Relaxed crystal structures

MnN (R3m), relaxed in HSE06:
{"group": "R3m", "cell": {"a": 3.144, "c": 8.162}, "sites": [["Mn", "3a", 0, 0, 0], ["N", "3a", 0, 0, 0.2514]]}

CdSe (P63mc), relaxed in HSE06:
{"group": "P6_3mc", "cell": {"a": 4.35, "c": 7.081}, "sites": [["Cd", "2b", "1/3", "2/3", 0], ["Se", "2b", "1/3", "2/3", 0.3763]]}
